Relaxed surfaces of CAl2Ga2 (R-3m)

Miller indices refer to the conventional cell with roughly a = 3.0 Å, c = 27.0 Å. A slab's termination, or an adsorbate's site, needn't be the most stable one. Unless it was free, the lattice is the bulk crystal's, which may come from another functional.

A (0001) slab (2 Al, 1 C and 2 Ga atoms), relaxed in RPBE:
5
Lattice="3.1403 0 0 -1.5701 2.7196 0 0 0 20.4617" pbc="T T F"
Ga 0 0 6.816
Al 1.57 0.907 9.176
C 0 1.813 10.231
Al 0 0 11.286
Ga 1.57 0.907 13.645

A (0001) slab with O added as an adsorbate (8 Al, 4 C, 8 Ga and 1 O atoms), relaxed in RPBE with the first 12 atoms held:
21
Lattice="6.2806 0 0 -3.1403 5.4392 0 0 0 20.4617" pbc="T T F"
Ga 0 0 5.566
Ga 3.14 0 5.566
Ga -1.57 2.72 5.566
Ga 1.57 2.72 5.566
Al 1.57 0.907 7.926
Al 4.71 0.907 7.926
Al 0 3.626 7.926
Al 3.14 3.626 7.926
C 0 1.813 8.981
C 3.14 1.813 8.981
C -1.57 4.533 8.981
C 1.57 4.533 8.981
Al 3.166 0.015 10.039
Al 6.255 0.015 10.039
Al 1.571 2.72 9.995
Al 4.711 2.691 10.039
Ga 1.572 0.915 12.353
Ga 4.713 0.908 12.376
Ga 0.008 3.623 12.353
Ga 3.136 3.624 12.356
O -1.566 4.535 13.17

A (0001) slab with O added as an adsorbate (8 Al, 4 C, 8 Ga and 1 O atoms), relaxed in RPBE with the first 12 atoms held:
21
Lattice="6.2806 0 0 -3.1403 5.4392 0 0 0 20.4617" pbc="T T F"
Ga 0 0 5.566
Ga 3.14 0 5.566
Ga -1.57 2.72 5.566
Ga 1.57 2.72 5.566
Al 1.57 0.907 7.926
Al 4.71 0.907 7.926
Al 0 3.626 7.926
Al 3.14 3.626 7.926
C 0 1.813 8.981
C 3.14 1.813 8.981
C -1.57 4.533 8.981
C 1.57 4.533 8.981
Al 0 0 9.987
Al -1.556 2.728 10.049
Al 1.556 2.728 10.049
Al 0 5.423 10.049
Ga 1.584 0.915 12.338
Ga 4.696 0.915 12.338
Ga 3.14 3.61 12.338
Ga 0 3.626 12.352
O 0 0 13.219

A (0001) slab (8 Al, 4 C and 8 Ga atoms), relaxed in RPBE with the first 12 atoms held:
20
Lattice="6.2806 0 0 -3.1403 5.4392 0 0 0 20.4617" pbc="T T F"
Ga 0 0 5.566
Ga 3.14 0 5.566
Ga -1.57 2.72 5.566
Ga 1.57 2.72 5.566
Al 1.57 0.907 7.926
Al 4.71 0.907 7.926
Al 0 3.626 7.926
Al 3.14 3.626 7.926
C 0 1.813 8.981
C 3.14 1.813 8.981
C -1.57 4.533 8.981
C 1.57 4.533 8.981
Al 0 0 10.032
Al 3.14 0 10.032
Al -1.57 2.72 10.032
Al 1.57 2.72 10.03
Ga 1.572 0.918 12.419
Ga 4.711 0.907 12.427
Ga 0.011 3.621 12.419
Ga 3.132 3.621 12.421
